Relaxed surfaces of Dy2ZrS5 (Pnma)

Miller indices refer to the conventional cell with roughly a = 11.6 Å, b = 7.7 Å, c = 7.3 Å. A slab's termination, or an adsorbate's site, needn't be the most stable one. Unless it was free, the lattice is the bulk crystal's, which may come from another functional.

A (011) slab (16 Dy, 40 S and 8 Zr atoms), relaxed in r2SCAN:
64
Lattice="10.6011 0 0 0 11.5783 0 0 0 25.677" pbc="T T F"
Dy 4.892 2.324 8.04
Dy 10.192 3.465 8.04
S 9.443 0.957 8.081
S 2.027 2.193 8.088
S 7.327 3.596 8.088
S 4.142 4.832 8.081
S 6.196 0.048 9.029
S 0.895 5.741 9.029
S 8.275 6.892 8.966
S 2.975 10.475 8.966
Zr 0.763 0.109 9.427
Zr 6.063 5.68 9.427
S 5.385 8.162 9.8
S 0.084 9.205 9.8
Dy 2.508 7.884 10.107
Dy 7.808 9.484 10.107
Dy 7.71 1.964 10.344
Dy 2.409 3.825 10.344
S 4.86 2.411 10.636
S 10.161 3.378 10.636
Zr 9.544 5.927 10.971
Zr 4.244 11.441 10.971
S 9.467 0.061 11.306
S 1.951 1.147 11.318
S 7.251 4.643 11.318
S 4.167 5.728 11.306
S 0.97 6.836 12.157
S 6.271 10.531 12.157
S 8.331 7.891 12.324
S 3.031 9.477 12.324
Dy 5.367 7.858 12.597
Dy 0.067 9.509 12.597
Dy 10.534 2.069 13.08
Dy 5.234 3.72 13.08
S 7.57 2.102 13.353
S 2.27 3.688 13.353
S 4.33 1.047 13.52
S 9.631 4.742 13.52
S 6.434 5.85 14.371
S 3.35 6.936 14.359
S 8.65 10.432 14.359
S 1.134 11.517 14.371
Zr 6.357 0.137 14.706
Zr 1.057 5.652 14.706
S 0.44 8.2 15.041
S 5.741 9.167 15.041
Dy 8.192 7.753 15.333
Dy 2.891 9.614 15.333
Dy 2.793 2.095 15.57
Dy 8.093 3.695 15.57
S 10.517 2.373 15.877
S 5.216 3.416 15.877
Zr 4.538 5.898 16.25
Zr 9.838 11.47 16.25
S 9.706 5.837 16.648
S 4.405 11.53 16.648
S 7.626 1.103 16.711
S 2.326 4.686 16.711
S 6.459 6.747 17.596
S 3.274 7.982 17.589
Dy 0.409 8.113 17.637
Dy 5.709 9.254 17.637
S 8.574 9.386 17.589
S 1.158 10.621 17.596

A (001) slab (16 Dy, 40 S and 8 Zr atoms), relaxed in r2SCAN:
64
Lattice="7.7333 0 0 0 11.5783 0 0 0 29.0001" pbc="T T F"
S 1.933 2.369 7.618
S 3.975 10.333 7.765
S 7.625 10.333 7.765
S 5.8 2.223 7.914
S 1.933 5.983 8.412
Zr 1.933 11.574 8.574
S 5.8 5.903 8.82
Dy 0.053 7.838 9.032
Dy 3.813 7.838 9.032
Dy 0.03 3.594 9.109
Dy 3.837 3.594 9.109
Zr 5.8 0.09 9.395
S 0.255 1.053 10.248
S 3.612 1.053 10.248
S 5.8 9.177 10.435
S 1.933 9.458 10.373
S 5.8 3.499 11.242
S 1.933 3.689 11.43
S 0.256 6.829 11.529
S 3.61 6.829 11.529
Zr 5.8 5.877 12.214
S 5.8 0.068 12.27
Dy 3.891 9.537 12.515
Dy 7.709 9.537 12.515
Dy 0.005 2.099 12.805
Dy 3.862 2.099 12.805
S 1.933 11.57 13.055
Zr 1.933 5.707 13.266
S 4.151 4.693 13.881
S 7.449 4.693 13.881
S 5.8 7.91 13.944
S 1.933 8.204 14.056
S 1.933 2.415 14.944
S 5.8 2.121 15.056
S 4.151 10.482 15.12
S 7.449 10.482 15.12
Zr 1.933 11.497 15.734
S 1.933 5.781 15.945
Dy 0.005 7.888 16.195
Dy 3.862 7.888 16.195
Dy 3.891 3.748 16.485
Dy 7.709 3.748 16.485
S 5.8 5.857 16.73
Zr 5.8 0.088 16.786
S 0.256 1.04 17.471
S 3.61 1.04 17.471
S 1.933 9.478 17.57
S 5.8 9.289 17.758
S 5.8 3.388 18.566
S 1.933 3.669 18.627
S 0.255 6.842 18.752
S 3.612 6.842 18.752
Zr 5.8 5.879 19.605
Dy 0.03 9.383 19.891
Dy 3.837 9.383 19.891
Dy 0.053 2.049 19.968
Dy 3.813 2.049 19.968
S 5.8 0.114 20.181
Zr 1.933 5.785 20.426
S 1.933 0.194 20.588
S 5.8 8.013 21.087
S 3.975 4.544 21.235
S 7.625 4.544 21.235
S 1.933 8.158 21.382

A (211) slab (24 Dy, 60 S and 12 Zr atoms), relaxed in r2SCAN:
96
Lattice="10.6011 0 0 -0.6816 15.6836 0 0 0 28.3016" pbc="T T F"
S 10.212 2.643 7.738
Dy 7.523 2.768 8.07
S 6.001 0.368 8.32
S 4.93 3.81 8.306
S 7.896 5.371 8.664
Dy 2.014 3.723 8.953
S 2.613 1.101 9.416
S 0.55 6.072 9.423
S 3.82 7.659 9.381
S -0.004 13.871 9.503
Dy 10.486 0.852 9.7
Zr 5.599 5.96 9.743
S 6.767 11.794 9.671
Zr 5.519 14.016 9.693
S 6.998 8.279 10.123
Dy 9.801 8.381 10.094
S 7.715 14.886 10.321
Dy 4.913 2.074 10.605
S 7.944 2.348 10.567
Zr 9.171 4.712 10.809
Dy 4.778 9.811 10.77
S 3.692 12.478 10.789
Zr 8.86 12.732 10.964
S 0.575 3.217 11.07
S 3.748 4.635 11.081
S 1.478 9.445 11.051
Dy 1.84 14.67 11.452
Dy 2.116 6.863 11.668
S 4.722 15.267 11.702
S 6.831 5.43 11.842
S 8.905 10.213 11.863
S 9.783 6.854 12.191
S 0.148 0.221 12.374
S 0.311 12.629 12.462
S 3.019 1.647 12.606
Dy 7.906 0.388 12.782
S 4.53 7.681 12.753
Dy 7.302 8.007 12.876
S 7.662 13.296 13.237
S 6.076 2.477 13.307
S 9.254 3.942 13.406
Zr 0.367 10.161 13.384
S 5.803 10.385 13.376
Dy 4.662 13.038 13.429
Zr 0.704 2.459 13.602
Dy 4.814 5.018 13.709
S 1.909 4.858 13.982
S 2.717 11.142 14.075
S 1.562 8.109 14.227
S 2.369 14.394 14.319
Dy -0.536 14.234 14.593
Zr 4.256 1.109 14.7
Dy 10.217 6.214 14.873
S 9.076 8.866 14.926
Zr 3.911 9.09 14.918
S 5.625 15.31 14.895
S 9.485 1.091 14.995
S 7.217 5.956 15.065
Dy 7.577 11.245 15.425
Dy 7.655 3.18 15.52
S -0.252 11.571 15.549
S 1.94 1.92 15.695
S 3.967 6.623 15.84
S 4.812 3.347 15.928
S 5.096 12.398 16.11
S 5.975 9.039 16.438
S 8.048 13.822 16.459
S 10.157 3.985 16.6
Dy 2.162 12.389 16.633
Dy 2.438 4.582 16.849
S 4.385 0.351 17.232
S 0.53 14.616 17.22
Zr 6.019 6.519 17.338
S 2.8 9.807 17.251
S 0.586 6.774 17.513
Dy 10.101 9.441 17.531
Zr 5.708 14.54 17.493
S 7.617 1.22 17.734
Dy 0.046 1.494 17.697
S 7.164 4.365 17.98
Dy 5.078 10.871 18.208
S 7.881 10.973 18.178
Dy 5.075 2.715 18.601
Zr 9.36 5.236 18.608
S 8.112 7.457 18.63
Zr 9.28 13.292 18.558
S 4.282 5.38 18.798
S 2.347 2.467 18.886
S 0.458 11.593 18.92
S 3.728 13.179 18.878
Dy 2.264 15.529 19.349
S 6.983 13.881 19.637
S 9.56 3.2 19.982
S -0.652 15.442 19.996
Dy 8.038 0.8 20.231
S 5.349 0.925 20.564

A (110) slab (16 Dy, 40 S and 8 Zr atoms), relaxed in r2SCAN:
64
Lattice="7.2511 0 0 0 13.9234 0 0 0 27.6657" pbc="T T F"
S 5.834 5.786 7.711
S 6.207 1.545 7.772
S 4.5 8.774 8.043
S 4.725 12.487 7.979
Dy 7.058 7.974 8.732
Dy 3.685 0.937 8.787
S 0.578 10.717 8.777
Zr 6.525 3.716 9.016
Zr 3.217 10.732 9.037
S 3.937 3.652 9.142
S 1.173 5.63 9.526
Dy 3.843 6.46 9.477
Dy 7.001 13.406 9.473
S 1.213 2.006 10.131
S 2.387 12.881 10.25
S 2.198 8.632 10.442
S 5.058 0.928 11.008
S 4.802 10.66 11.027
S 5.985 7.661 11.11
S 6.121 4.093 11.451
Dy 3.477 3.118 11.805
Dy 0.232 10.056 11.776
Zr 0.621 5.979 12.074
S 3.28 5.897 12.183
S 6.858 12.782 12.244
Zr 4.144 12.771 12.265
Dy 7.167 1.736 12.636
Dy 3.735 8.673 12.728
S 2.471 0.766 13.003
S 2.375 11.088 13.397
S 1.129 7.996 13.518
S 1.379 3.936 13.551
S 6.122 5.927 14.148
S 5.872 9.987 14.115
S 4.876 2.835 14.268
S 4.78 13.157 14.663
Dy 3.516 5.25 14.938
Dy 0.085 12.188 15.03
S 0.393 1.142 15.422
Zr 3.107 1.152 15.401
S 3.971 8.026 15.483
Zr 6.63 7.944 15.592
Dy 7.019 3.868 15.889
Dy 3.775 10.805 15.861
S 1.13 9.831 16.215
S 2.449 3.264 16.639
S 1.266 6.263 16.556
S 2.193 12.995 16.658
S 5.053 5.291 17.223
S 4.864 1.042 17.416
S 6.038 11.917 17.535
S 6.078 8.293 18.14
Dy 0.25 0.517 18.193
Dy 3.408 7.464 18.189
S 3.314 10.272 18.523
Zr 4.034 3.191 18.629
Zr 0.726 10.207 18.65
S 6.674 3.207 18.889
Dy 0.193 5.95 18.934
Dy 3.566 12.986 18.879
S 2.751 5.149 19.622
S 2.526 1.436 19.687
S 1.044 12.379 19.893
S 1.417 8.137 19.955

A (210) slab (24 Dy, 60 S and 12 Zr atoms), relaxed in r2SCAN:
96
Lattice="7.2511 0 0 0 19.3203 0 0 0 27.9521" pbc="T T F"
S 4.719 9.211 7.615
S 6.158 18.872 7.615
S 1.971 6.977 7.825
S 1.655 16.638 7.825
S 0.781 3.673 8.001
Dy 3.384 4.737 8.015
S 2.844 13.333 8.001
Dy 0.242 14.397 8.015
S 3.993 2.106 8.178
S 6.884 11.766 8.178
Zr 6.57 1.775 8.606
Zr 4.307 11.435 8.606
Dy 7.174 8.603 8.68
Dy 3.702 18.263 8.68
S 5.704 6.256 8.783
S 5.173 15.917 8.783
S 1.25 0.687 9.929
Dy 3.611 7.869 9.859
S 2.376 10.348 9.929
Dy 0.014 17.529 9.859
Zr 0.347 5.073 10.247
Zr 3.279 14.733 10.247
S 3.052 5.011 10.515
S 0.574 14.671 10.515
S 5.996 3.056 10.608
S 4.881 12.716 10.608
S 1.004 7.438 10.925
S 5.807 9.626 10.855
S 2.622 17.098 10.925
S 5.07 19.286 10.855
Dy 3.402 2.223 11.052
Dy 0.223 11.883 11.052
S 5.981 5.665 12.326
S 4.896 15.325 12.326
Dy 7.092 1.207 12.405
S 1.279 3.599 12.4
Dy 3.785 10.867 12.405
S 2.347 13.259 12.4
S 3.926 8.068 12.789
Zr 6.609 8.053 12.837
Zr 4.268 17.713 12.837
S 6.95 17.728 12.789
S 2.449 0.402 12.969
S 1.176 10.062 12.969
Dy 3.371 5.292 13.351
Dy 0.255 14.952 13.351
S 4.748 2.824 13.522
S 6.129 12.484 13.522
S 1.122 6.836 14.43
S 2.503 16.496 14.43
Dy 6.996 4.368 14.601
Dy 3.88 14.028 14.601
S 6.075 9.258 14.984
S 4.802 18.919 14.984
Zr 2.984 1.607 15.115
Zr 0.642 11.268 15.115
S 0.301 1.593 15.163
S 3.325 11.253 15.163
Dy 3.466 8.453 15.547
Dy 0.159 18.114 15.547
S 2.356 3.995 15.626
S 4.904 6.062 15.552
S 1.27 13.655 15.626
S 5.972 15.722 15.552
Dy 7.028 7.437 16.901
Dy 3.849 17.097 16.901
S 4.629 2.222 17.027
S 6.248 11.882 17.027
S 2.181 0.034 17.097
S 1.444 9.694 17.097
S 2.371 6.604 17.344
S 1.255 16.265 17.344
S 6.677 4.649 17.437
S 4.199 14.309 17.437
Zr 3.972 4.587 17.705
Zr 6.904 14.247 17.705
S 4.875 8.973 18.023
S 6.001 18.633 18.023
Dy 7.237 1.791 18.093
Dy 3.64 11.452 18.093
S 2.078 3.404 19.169
S 1.547 13.064 19.169
Dy 3.549 1.057 19.272
Zr 2.944 7.885 19.346
Dy 0.077 10.717 19.272
Zr 0.681 17.545 19.346
S 0.367 7.555 19.774
S 3.258 17.215 19.774
Dy 7.009 4.923 19.937
Dy 3.867 14.584 19.937
S 4.407 5.988 19.951
S 6.47 15.648 19.951
S 5.597 2.683 20.127
S 5.28 12.343 20.127
S 1.094 0.449 20.337
S 2.532 10.109 20.337

A (201) slab (24 Dy, 60 S and 12 Zr atoms), relaxed in r2SCAN:
96
Lattice="7.7333 0 0 0 18.5572 0 0 0 30.9459" pbc="T T F"
S 5.8 0.269 7.928
S 5.8 11.898 9.041
S 5.8 15.322 8.96
S 1.933 15.302 9.055
Zr 5.8 2.248 9.499
S 5.8 4.86 9.543
Dy 4.007 17.272 9.517
Dy 7.593 17.272 9.517
S 0.346 2.619 10.312
S 3.52 2.619 10.312
Dy 3.958 13.57 10.257
Dy 7.642 13.57 10.257
S 4.035 7.788 10.359
S 7.565 7.788 10.359
Zr 5.8 9.799 10.597
S 0.334 10.927 11
S 3.533 10.927 11
S 5.8 0.206 11.085
S 1.933 18.245 11.122
Zr 1.933 8.833 11.232
Dy 4.005 5.053 11.49
Dy 7.595 5.053 11.49
S 4.17 15.924 11.796
S 7.43 15.924 11.796
S 5.8 13.195 12.278
S 1.933 13.473 12.346
Dy 0.052 1.276 12.727
Dy 3.815 1.276 12.727
S 1.933 6.674 12.723
S 5.8 3.225 12.751
Zr 1.933 16.114 12.891
S 1.933 3.286 13.11
S 5.8 9.681 13.21
S 5.8 6.237 13.332
S 1.933 9.666 13.655
Dy 3.869 11.729 13.7
Dy 7.731 11.729 13.7
Zr 5.8 15.35 13.796
S 5.8 17.996 14.26
S 1.933 18.335 14.278
Dy 0.024 7.824 14.652
Dy 3.843 7.824 14.652
S 0.315 15.53 14.914
S 3.552 15.53 14.914
Zr 5.8 4.114 15.185
S 5.8 13.192 15.321
S 4.161 2.02 15.409
S 7.439 2.02 15.409
S 0.294 5.204 15.537
S 3.572 5.204 15.537
S 1.933 12.589 15.625
Zr 1.933 3.11 15.761
S 4.181 10.251 16.032
S 7.419 10.251 16.032
Dy 3.891 17.957 16.294
Dy 7.709 17.957 16.294
S 5.8 7.446 16.667
S 1.933 7.785 16.686
Zr 1.933 10.431 17.15
Dy 0.002 14.052 17.246
Dy 3.864 14.052 17.246
S 5.8 16.115 17.291
S 1.933 0.987 17.614
S 1.933 16.1 17.736
S 5.8 3.938 17.835
Zr 5.8 9.667 18.055
S 5.8 0.55 18.223
S 1.933 3.999 18.195
Dy 3.918 5.948 18.219
Dy 7.681 5.948 18.219
S 5.8 12.308 18.6
S 1.933 12.586 18.668
S 0.303 9.858 19.15
S 3.564 9.858 19.15
Dy 0.139 2.171 19.456
Dy 3.728 2.171 19.456
Zr 5.8 16.948 19.714
S 5.8 7.536 19.824
S 1.933 7.018 19.861
S 4.201 14.854 19.946
S 7.399 14.854 19.946
Zr 1.933 15.982 20.349
S 4.213 4.605 20.634
S 7.387 4.605 20.634
S 0.168 17.994 20.587
S 3.699 17.994 20.587
Dy 0.091 12.211 20.689
Dy 3.775 12.211 20.689
S 1.933 2.364 21.402
Zr 1.933 4.976 21.446
Dy 0.14 8.51 21.429
Dy 3.726 8.51 21.429
S 5.8 10.48 21.891
S 1.933 13.883 21.905
S 1.933 10.459 21.986
S 1.933 6.955 23.018

A (311) slab (32 Dy, 80 S and 16 Zr atoms), relaxed in r2SCAN with the first 54 atoms held:
128
Lattice="10.6011 0 0 4.2781 19.6436 0 0 0 29.0021" pbc="T T F"
S 9.802 7.583 11.954
S 3.459 13.223 11.979
Zr 8.895 13.399 11.976
S 6.12 2.97 12.293
S 8.919 10.782 12.436
Zr 0.684 2.913 12.461
S 7.326 18.746 12.551
S 9.259 4.396 12.658
S 4.501 8.152 12.733
Dy 4.364 18.52 12.755
Dy 7.324 8.524 12.882
Dy 12.515 15.393 13.003
Dy 4.874 5.397 13.129
S 4.736 15.765 13.151
S 10.58 19.52 13.227
S 1.912 5.171 13.333
Zr 4.276 1.36 13.424
S 10.92 13.134 13.448
S 9.441 1.303 13.591
Zr 10.944 10.517 13.908
S 5.779 10.694 13.906
S 10.037 16.333 13.93
S 12.154 8.331 14.224
Dy 7.214 16.361 14.33
S 1.894 1.945 14.446
S 7.667 13.542 14.392
Dy 10.174 6.366 14.457
Dy 4.705 13.278 14.546
S 7.212 6.102 14.61
S 12.985 17.698 14.556
Dy 7.665 3.283 14.672
S 2.725 11.312 14.778
S 4.842 3.31 15.072
S 9.1 8.95 15.097
Zr 3.935 9.126 15.094
S 5.438 18.34 15.411
S 3.959 6.509 15.554
Zr 10.604 18.284 15.578
S 12.968 14.473 15.669
S 4.3 0.123 15.776
S 10.143 3.879 15.851
Dy 10.006 14.246 15.873
Dy 2.365 4.251 15.999
Dy 7.555 11.119 16.121
Dy 10.515 1.124 16.247
S 10.378 11.492 16.269
S 5.62 15.247 16.344
S 7.553 0.898 16.451
Zr 14.195 16.73 16.541
S 5.961 8.861 16.566
S 8.759 16.674 16.709
Zr 5.985 6.244 17.026
S 11.42 6.421 17.023
S 5.077 12.06 17.048
S 5.006 5.314 7.747
S 5.207 19.179 7.749
S 2.701 2.529 8.209
Dy 10.311 1.853 8.474
Dy 2.401 5.263 8.477
S 8.065 7.044 8.461
S 12.642 19.632 8.468
S 3.38 15.092 9.038
Zr 14.105 17.712 8.991
S 11.237 7.237 9.155
S 7.957 3.224 9.383
Zr 5.688 7.137 9.439
S 3.79 8.799 9.415
Dy 5.076 3.208 9.62
S 9.724 12.202 9.587
Dy 2.609 0.213 9.855
S 5.31 0.194 9.875
S 11.101 4.09 9.971
Dy 9.627 9.545 10.08
Zr 9.136 5.682 10.21
Dy 12.107 13.04 10.152
S 6.889 9.387 10.339
S 5.506 17.396 10.356
S 3.8 5.586 10.641
S 6.457 12.723 10.838
S 10.716 0.916 10.882
Zr 5.237 14.844 10.856
S 10.747 15.102 10.88
Dy 7.792 0.95 11.063
S 12.739 17.795 11.243
Dy 4.655 10.575 11.314
S 6.851 6.147 11.389
S 12.202 10.409 11.39
S 3.07 2.4 11.471
Dy 2.068 7.681 11.471
Dy 9.659 17.628 11.533
S 7.692 15.592 11.576
S 7.187 4.052 17.427
Dy 5.22 2.016 17.469
Dy 12.811 11.963 17.531
S 11.809 17.244 17.531
S 2.677 9.235 17.612
S 8.028 13.497 17.613
Dy 10.224 9.069 17.688
S 2.14 1.849 17.759
Dy 7.087 18.694 17.939
S 4.132 4.542 18.122
Zr 9.642 4.799 18.146
S 4.163 18.727 18.12
S 8.422 6.92 18.164
S 11.079 14.058 18.361
S 9.373 2.248 18.646
S 7.99 10.257 18.663
Zr 5.743 13.962 18.792
Dy 2.772 6.604 18.85
Dy 5.252 10.099 18.922
S 3.779 15.554 19.031
S 9.569 19.45 19.127
Dy 12.271 19.431 19.147
S 5.156 7.442 19.415
Dy 9.803 16.436 19.382
S 11.089 10.845 19.587
Zr 9.192 12.506 19.563
S 6.922 16.419 19.619
S 3.642 12.406 19.847
Zr 0.774 1.931 20.011
S 11.499 4.552 19.964
S 2.237 0.011 20.534
S 6.814 12.599 20.541
Dy 12.478 14.381 20.525
Dy 4.568 17.79 20.528
S 12.178 17.115 20.794
S 9.672 0.465 21.253
S 9.874 14.329 21.255

A (112) slab (32 Dy, 80 S and 16 Zr atoms), relaxed in r2SCAN:
128
Lattice="13.9234 0 0 -5.333 14.7648 0 0 0 27.6692" pbc="T T F"
S 3.523 13.336 7.424
S -1.543 8.981 7.538
S 7.937 12.99 7.648
S -2.303 12.923 7.706
S 5.392 6.349 7.9
S 8.215 4.752 8.003
S -1.659 4.711 8.147
Dy 5.69 14.469 8.177
S 2.217 9.301 8.504
S 3.119 1.319 8.592
Dy 7.723 7.436 8.641
S 13.17 1.4 8.746
Dy 2.985 6.83 8.664
Dy -0.293 14.205 8.887
Zr -4.098 14.48 8.933
Zr -1.642 7.145 8.976
S 9.251 9.615 9.104
S 5.693 9.824 9.311
Dy -2.21 10.888 9.341
Dy 3.346 11.618 9.32
Zr 10.133 4.125 9.423
Zr 7.567 11.433 9.565
S 9.91 1.628 9.767
S 6.162 1.842 9.796
Dy 6.115 4.524 9.799
S 10.061 6.635 9.93
Dy 0.344 3.643 10.011
S 0.467 11.701 10.002
S 3.161 4.373 10.054
S 0.526 6.467 10.08
S 5.826 13.196 10.475
S -4.268 12.594 10.564
S 3.664 7.589 10.985
Dy 1.184 9.128 11.044
S -1.619 8.639 11.107
S 2.587 13.869 11.109
S 1.082 1.091 11.222
S 7.104 7.127 11.172
S -1.441 13.956 11.225
Dy 3.806 1.918 11.332
S 8.402 4.086 11.368
Dy 12.231 0.959 11.475
S 11.959 3.853 11.506
Zr 7.903 1.639 11.815
Dy 9.555 8.536 11.9
S 3.395 10.635 11.938
S 7.584 10.451 12
Zr 5.482 9.088 12.053
S 5.215 4.14 12.494
Zr 0.61 13.049 12.482
S 1.112 4.292 12.616
Zr 3.179 5.734 12.57
Dy -0.878 6.334 12.716
Dy 4.666 12.892 13.032
Dy -3.558 13.719 13.005
S 5.894 0.886 13.08
S 10.021 0.919 13.16
S 0.216 10.677 13.191
S -3.381 10.903 13.218
S 7.528 13.528 13.337
S 10.241 6.216 13.375
Dy 7.429 5.645 13.527
S 1.473 7.597 13.504
S 5.101 7.227 13.746
S 13.118 1.936 13.923
Dy 10.789 3.518 14.142
S 2.822 1.566 14.165
S 7.978 2.947 14.295
S 5.357 10.399 14.333
S 8.198 8.244 14.509
S 2.343 13.025 14.451
S -1.254 13.251 14.478
S -1.599 8.277 14.589
Dy 8.22 11.036 14.637
Dy 2.52 10.209 14.664
Dy 5.173 2.829 14.953
Zr 1.116 3.429 15.099
S 3.183 4.871 15.053
S -0.92 5.023 15.175
Zr -1.647 10.878 15.187
Zr 12.736 0.075 15.616
S -4.432 13.292 15.731
S 5.302 13.476 15.669
Dy 8.663 0.627 15.769
Zr 10.315 7.524 15.854
S 6.26 5.31 16.164
Dy 5.988 8.203 16.194
S 9.817 5.076 16.301
Dy 0.489 7.245 16.337
S 3.214 8.072 16.447
S 0.404 9.971 16.444
S 11.115 2.035 16.497
Dy 3.111 0.035 16.625
S 5.914 0.524 16.562
S -3.625 10.059 16.561
S 0.631 1.574 16.684
S 3.23 11.334 17.106
S 7.06 10.732 17.194
S 3.77 2.696 17.589
S 1.134 4.79 17.615
S 8.158 2.528 17.739
Dy 3.951 5.52 17.658
S -1.505 12.226 17.667
Dy 12.103 4.639 17.871
S -1.867 7.321 17.873
S 8.309 7.535 17.902
Zr 5.319 12.495 18.104
Zr 8.085 5.038 18.246
Dy -4.384 12.31 18.349
Dy 1.173 13.04 18.328
S 7.193 14.103 18.358
S 3.634 14.313 18.565
Zr 5.937 2.018 18.693
Zr 3.06 9.448 18.736
Dy -0.744 9.722 18.783
S 5.049 7.763 18.923
Dy 10.495 1.726 19.029
Dy 1.311 2.333 19.005
S 1.176 7.844 19.077
S -3.254 14.626 19.165
S 5.954 4.452 19.522
Dy 7.196 9.458 19.492
S 10.004 4.411 19.666
S 12.827 2.814 19.769
S 4.949 10.937 20.021
S 1.265 11.005 19.963
S 5.838 0.181 20.131
S 9.362 10.591 20.245
